Relaxed point defects in PbSr3Se4 (Cmmm)

Each is one defect in a periodic cell, named by the atoms that it adds and removes. Nearby atoms may have rearranged, and its site needn't be the most stable one. Unless it was free, the lattice is the bulk crystal's, which may come from another functional.

As in place of one Se atom (AsPb6Se23Sr18, charge +1), relaxed in r2SCAN+rVV10:
48
Lattice="-6.2231 4.4027 -8.7968 6.2231 4.4027 -8.7968 0 -8.8054 -8.7968" pbc="T T T"
Pb 0.002 0.049 -26.327
Pb 0.001 0.04 -21.896
Sr 0.002 4.438 -21.531
Sr -3.086 -2.218 -19.852
Se -0.001 -2.155 -19.902
Sr 3.085 -2.218 -19.852
Se 0.001 2.151 -19.649
Se 0.002 6.777 -19.565
Se -3.086 -0.025 -17.692
Se 3.086 -0.028 -17.692
Se -3.106 -4.346 -17.572
Sr 0.001 -4.339 -17.568
Se 3.108 -4.345 -17.573
Pb 0.001 0.004 -17.571
Sr 0.001 4.413 -17.485
Se 0 -2.164 -15.377
Sr -3.142 -2.106 -15.375
Sr 3.145 -2.107 -15.375
Sr -3.149 2.108 -15.416
Sr 3.152 2.106 -15.416
Se 0.004 2.182 -15.394
Se 0 6.663 -15.364
Sr 0.001 -4.384 -13.297
Se -3.112 -4.38 -13.214
Se 3.112 -4.38 -13.214
Pb 0.001 -0.002 -13.214
Se -3.114 4.359 -13.232
Sr 0.001 4.385 -13.226
Se 3.116 4.359 -13.233
Se 3.087 0.047 -13.094
Se -3.081 0.051 -13.095
Se -0.001 -6.787 -11.257
Se 0.001 -2.155 -11.093
Sr -3.104 -2.196 -10.995
Sr 3.107 -2.196 -10.995
Sr -3.103 2.238 -10.942
Se 0.003 2.2 -10.898
Sr 3.107 2.237 -10.942
Sr 0 -4.522 -9.256
Pb 0.001 0.077 -8.928
Se -3.1 -0.008 -8.772
Se 3.103 -0.009 -8.771
As 0.002 -5.845 -6.559
Se 0.001 -3.239 -6.628
Sr -3.115 2.216 -6.6
Se 0.001 2.178 -6.633
Sr 3.116 2.216 -6.6
Pb 0 0.013 -4.45

As in place of one Se atom (AsPb6Se23Sr18, charge +3), relaxed in r2SCAN+rVV10:
48
Lattice="-6.2231 4.4027 -8.7968 6.2231 4.4027 -8.7968 0 -8.8054 -8.7968" pbc="T T T"
Pb 0.007 0.003 -26.241
Pb -0.011 -0.112 -21.878
Sr 3.074 -2.252 -19.894
Sr -3.142 -2.227 -19.85
Se -0.033 -2.19 -19.885
Se 0.043 2.171 -19.698
Se 3 -0.051 -17.716
Se -3.114 -4.356 -17.555
Se -3.251 -0.07 -17.612
Pb -0.029 0.017 -17.616
Sr -0.001 4.384 -17.47
Sr 2.895 -2.294 -15.574
Sr -3.093 2.162 -15.453
Sr 3.091 2.172 -15.511
Sr -3.097 -2.183 -15.377
Se -0.09 -2.22 -15.418
Se -0.002 2.137 -15.395
Se -0.005 6.626 -15.356
As 5.482 -0.708 -14.876
Se 3.591 -0.146 -13.387
Sr -0.008 -4.444 -13.277
Se 3.113 -4.407 -13.269
Pb -0.004 -0.062 -13.27
Se 3.11 4.317 -13.257
Se -3.134 -4.405 -13.237
Se -2.874 0.038 -13.157
Se -3.123 4.343 -13.23
Sr -0.001 4.353 -13.226
Sr -5.753 0.256 -12.473
Se -0.034 -6.705 -11.136
Se 0.048 -2.192 -11.102
Sr -3.062 -2.254 -11.012
Sr 3.179 -2.294 -11.019
Se 0.088 2.119 -10.971
Sr 3.186 2.205 -11.005
Sr -2.986 2.295 -10.918
Se -6.17 2.478 -10.632
Sr -0.1 -4.432 -9.114
Se -3.112 -0.004 -8.855
Pb 0.017 0.036 -8.95
Se 3.117 -0.042 -8.864
Se 3.1 4.359 -8.858
Sr -0.014 4.373 -8.821
Se -0.004 2.14 -6.64
Sr -3.112 2.176 -6.614
Sr 3.102 2.153 -6.625
Se -0.042 -2.804 -6.49
Pb -0.014 0.106 -4.406

As in place of one Se atom (AsPb6Se23Sr18, charge +2, atomic moments summing to 0.5 μB), relaxed in r2SCAN+rVV10:
48
Lattice="-6.2231 4.4027 -8.7968 6.2231 4.4027 -8.7968 0 -8.8054 -8.7968" pbc="T T T"
Pb 0.001 -0.014 -26.317
Pb 0.001 -0.053 -21.858
Sr 0.02 4.508 -21.449
Se -0.004 -2.172 -19.886
Sr 3.092 -2.229 -19.852
Sr -3.099 -2.229 -19.85
Se 0.004 2.147 -19.657
Se 0.007 6.799 -19.523
Se -3.133 -0.042 -17.664
Se 3.107 -0.043 -17.668
Se -3.111 -4.351 -17.562
Sr -0.002 -4.375 -17.585
Se 3.109 -4.356 -17.569
Pb -0.001 0.013 -17.579
Sr 0.002 4.403 -17.478
Se -0.005 -2.186 -15.392
Sr -3.055 -2.143 -15.373
Sr 3.048 -2.146 -15.384
Sr -3.103 2.129 -15.415
Sr 3.111 2.122 -15.415
Se 0.006 2.176 -15.401
Se 0.001 6.652 -15.356
Sr -0.002 -4.405 -13.297
Se -3.121 -4.383 -13.215
Se 3.116 -4.384 -13.22
Pb 0.005 0.004 -13.22
Se -3.114 4.354 -13.227
Sr -0.001 4.372 -13.222
Se 3.114 4.353 -13.23
Se -3.104 0.034 -13.121
Se 3.138 0.022 -13.128
Se -0.004 -6.775 -11.245
Se 0.002 -2.127 -11.134
Sr -3.108 -2.202 -10.992
Sr 3.117 -2.201 -10.996
Sr -3.088 2.237 -10.94
Se 0.008 2.178 -10.92
Sr 3.104 2.225 -10.946
Sr -0.013 -4.455 -9.328
Pb 0.004 0.077 -8.939
Se -3.098 -0.013 -8.777
Se 3.106 -0.016 -8.778
As -0.009 -5.6 -6.554
Se 0.004 -3.17 -6.624
Sr -3.112 2.203 -6.597
Se 0.001 2.167 -6.636
Sr 3.114 2.198 -6.6
Pb 0 0.052 -4.459

As in place of one Se atom (AsPb12Se47Sr36, charge -1), relaxed in r2SCAN+rVV10:
96
Lattice="12.4463 -8.8054 0 -12.4463 -8.8054 0 0 -8.8054 -13.1953" pbc="T T T"
Sr 0 -22.028 -13.183
Pb 0 -26.253 -13.033
As 0 -24.227 -11.002
Se -6.22 -19.808 -10.999
Sr -3.108 -19.808 -11.001
Se 0 -19.799 -11.002
Sr 3.108 -19.808 -11.001
Se 6.22 -19.808 -10.999
Sr -9.331 -15.407 -11
Se -6.196 -15.403 -11
Sr -3.092 -15.399 -11
Se 0 -15.392 -11
Sr 3.092 -15.399 -11.001
Se 6.196 -15.403 -11
Sr 9.331 -15.407 -11
Sr -3.102 -11.002 -11
Se 0 -11.029 -11
Sr 3.102 -11.002 -11
Pb 0 -8.642 -8.969
Sr 0 -22.028 -8.82
Sr -6.217 -17.606 -8.801
Se -3.109 -17.605 -8.801
Pb 0 -17.602 -8.798
Se 3.109 -17.605 -8.801
Sr 6.217 -17.606 -8.801
Se -9.317 -13.194 -8.795
Pb -6.221 -13.202 -8.8
Se -3.109 -13.206 -8.796
Sr 0 -13.186 -8.788
Se 3.109 -13.206 -8.796
Pb 6.221 -13.202 -8.8
Se 9.317 -13.194 -8.795
Se -3.142 -8.802 -8.806
Se 3.142 -8.802 -8.806
Sr -3.109 -19.808 -6.602
Se 0 -19.807 -6.618
Sr 3.109 -19.808 -6.602
Sr -9.337 -15.411 -6.609
Se -6.219 -15.408 -6.601
Sr -3.104 -15.406 -6.597
Se 0 -15.406 -6.603
Sr 3.104 -15.406 -6.597
Se 6.219 -15.408 -6.601
Sr 9.337 -15.411 -6.609
Se -6.22 -11 -6.597
Sr -3.09 -10.997 -6.606
Sr 3.091 -10.997 -6.606
Se 6.221 -11 -6.597
Se 0 -6.604 -6.612
Se 0 -11.056 -6.535
Se -3.115 -17.609 -4.402
Pb 0 -17.64 -4.363
Se 3.115 -17.609 -4.402
Se -9.325 -13.208 -4.407
Pb -6.223 -13.204 -4.402
Se -3.121 -13.206 -4.399
Sr 0 -13.223 -4.377
Se 3.121 -13.206 -4.399
Pb 6.223 -13.204 -4.401
Se 9.326 -13.208 -4.407
Sr -6.223 -8.802 -4.403
Se -3.115 -8.803 -4.403
Pb 0 -8.835 -4.443
Se 3.115 -8.803 -4.403
Sr 6.223 -8.802 -4.403
Sr 0 -4.417 -4.428
Se 0 -2.251 -2.27
Sr -3.108 -15.41 -2.197
Se 0 -15.41 -2.193
Sr 3.109 -15.41 -2.197
Sr -9.356 -10.999 -2.2
Se -6.225 -11 -2.207
Sr -3.108 -11.003 -2.203
Se 0 -11.002 -2.188
Sr 3.108 -11.003 -2.203
Se 6.225 -11 -2.207
Sr 9.356 -10.998 -2.2
Se -6.22 -6.604 -2.203
Sr -3.104 -6.6 -2.206
Se 0 -6.601 -2.203
Sr 3.104 -6.599 -2.206
Se 6.22 -6.604 -2.203
Pb -6.225 -13.202 -0.005
Se -3.128 -13.195 -0.01
Se 3.128 -13.195 -0.01
Pb 6.225 -13.202 -0.005
Se -9.303 -8.801 0
Sr -6.215 -8.801 -0.002
Se -3.107 -8.8 -0.004
Pb 0 -8.796 -0.01
Se 3.107 -8.8 -0.004
Sr 6.215 -8.801 -0.002
Se 9.304 -8.801 0
Se -3.109 -4.399 -0.008
Sr 0 -4.381 -0.018
Se 3.109 -4.399 -0.008

As in place of one Se atom (AsPb12Se47Sr36, atomic moments summing to 0.5 μB), relaxed in r2SCAN+rVV10:
96
Lattice="12.4463 -8.8054 0 -12.4463 -8.8054 0 0 -8.8054 -13.1953" pbc="T T T"
Se -3.113 -13.207 -13.193
Se 3.113 -13.207 -13.193
Pb 0 -26.312 -13.144
As -0.001 -24.268 -10.977
Se -6.226 -19.813 -10.994
Sr -3.113 -19.819 -10.995
Se 0 -19.847 -10.995
Sr 3.113 -19.819 -10.995
Se 6.225 -19.813 -10.994
Sr -9.297 -15.406 -10.994
Se -6.203 -15.409 -10.994
Sr -3.106 -15.41 -10.996
Se 0 -15.412 -10.997
Sr 3.106 -15.41 -10.995
Se 6.203 -15.409 -10.994
Sr 9.297 -15.406 -10.994
Sr -3.101 -11.002 -10.994
Se 0 -11.012 -10.986
Sr 3.102 -11.002 -10.994
Sr 0 -22.007 -8.762
Sr -6.22 -17.612 -8.795
Se -3.105 -17.614 -8.795
Pb 0 -17.614 -8.792
Se 3.105 -17.614 -8.795
Sr 6.22 -17.612 -8.795
Se -9.325 -13.202 -8.785
Pb -6.218 -13.205 -8.794
Se -3.111 -13.209 -8.794
Sr 0 -13.199 -8.8
Se 3.111 -13.209 -8.794
Pb 6.218 -13.205 -8.793
Se 9.325 -13.202 -8.786
Se -3.113 -8.802 -8.789
Se 3.113 -8.802 -8.789
Pb 0.001 -8.695 -8.849
Se 0.001 -19.817 -6.589
Sr -9.324 -15.408 -6.596
Se -6.218 -15.409 -6.596
Sr -3.109 -15.41 -6.597
Se 0 -15.414 -6.6
Sr 3.11 -15.41 -6.597
Se 6.219 -15.409 -6.596
Sr 9.325 -15.409 -6.597
Sr -9.33 -11.004 -6.589
Se -6.221 -11.005 -6.594
Sr -3.112 -11.002 -6.603
Se 0.001 -10.962 -6.629
Sr 3.113 -11.002 -6.603
Se 6.222 -11.006 -6.594
Sr 9.331 -11.004 -6.589
Se 0 -6.616 -6.591
Se -3.109 -17.608 -4.395
Pb 0.001 -17.625 -4.38
Se 3.111 -17.607 -4.395
Se -9.333 -13.21 -4.399
Pb -6.225 -13.207 -4.398
Se -3.108 -13.206 -4.401
Sr 0.001 -13.203 -4.421
Se 3.109 -13.205 -4.401
Pb 6.226 -13.207 -4.397
Se 9.335 -13.21 -4.399
Sr -6.223 -8.804 -4.398
Se -3.107 -8.804 -4.398
Pb 0.001 -8.801 -4.397
Se 3.109 -8.804 -4.398
Sr 6.225 -8.804 -4.398
Sr 0.001 -4.403 -4.382
Sr -3.118 -15.412 -2.197
Se 0 -15.407 -2.204
Sr 3.119 -15.411 -2.196
Sr -9.345 -11.004 -2.196
Se -6.228 -11.007 -2.201
Sr -3.119 -11.008 -2.201
Se 0.001 -11.019 -2.203
Sr 3.12 -11.007 -2.201
Se 6.229 -11.007 -2.201
Sr 9.346 -11.004 -2.196
Se -6.219 -6.602 -2.2
Sr -3.11 -6.6 -2.197
Se 0 -6.611 -2.192
Sr 3.111 -6.6 -2.197
Se 6.22 -6.602 -2.2
Se 0.001 -2.206 -2.211
Se -3.117 -13.207 -0.003
Sr 0 -13.212 -0.022
Se 3.118 -13.208 -0.003
Se -9.323 -8.804 -0.002
Sr -6.218 -8.807 0
Se -3.102 -8.809 -0.002
Pb 0 -8.807 0.001
Se 3.103 -8.808 -0.002
Sr 6.218 -8.806 0
Se 9.323 -8.804 -0.002
Pb -6.214 -4.4 -0.001
Sr 0 -4.386 -0.002
Pb 6.214 -4.4 -0.001
